Relaxed crystal structures

Ti2NbAl (Fm-3m), relaxed in r2SCAN:
{"group": "Fm-3m", "cell": {"a": 6.443}, "sites": [["Nb", "4a", 0, 0, 0], ["Ti", "8c", 0.25, 0.25, 0.25], ["Al", "4b", 0.5, 0.5, 0.5]]}

MgRh2Zn (Fm-3m), relaxed in r2SCAN:
{"group": "Fm-3m", "cell": {"a": 6.063}, "sites": [["Mg", "4a", 0, 0, 0], ["Rh", "8c", 0.25, 0.25, 0.25], ["Zn", "4b", 0.5, 0.5, 0.5]]}

Ti2MoTc (Fm-3m), relaxed in r2SCAN:
{"group": "Fm-3m", "cell": {"a": 6.239}, "sites": [["Tc", "4a", 0, 0, 0], ["Ti", "8c", 0.25, 0.25, 0.25], ["Mo", "4b", 0.5, 0.5, 0.5]]}

Ti2RuRh (Fm-3m), relaxed in r2SCAN:
{"group": "Fm-3m", "cell": {"a": 6.15}, "sites": [["Ru", "4a", 0, 0, 0], ["Ti", "8c", 0.25, 0.25, 0.25], ["Rh", "4b", 0.5, 0.5, 0.5]]}

Rh2TiAl (Fm-3m), relaxed in PBEsol:
{"group": "Fm-3m", "cell": {"a": 6.05}, "sites": [["Ti", "4a", 0, 0, 0], ["Rh", "8c", 0.25, 0.25, 0.25], ["Al", "4b", 0.5, 0.5, 0.5]]}

Ti2MoZn (Fm-3m), relaxed in PBEsol:
{"group": "Fm-3m", "cell": {"a": 6.229}, "sites": [["Mo", "4a", 0, 0, 0], ["Ti", "8c", 0.25, 0.25, 0.25], ["Zn", "4b", 0.5, 0.5, 0.5]]}
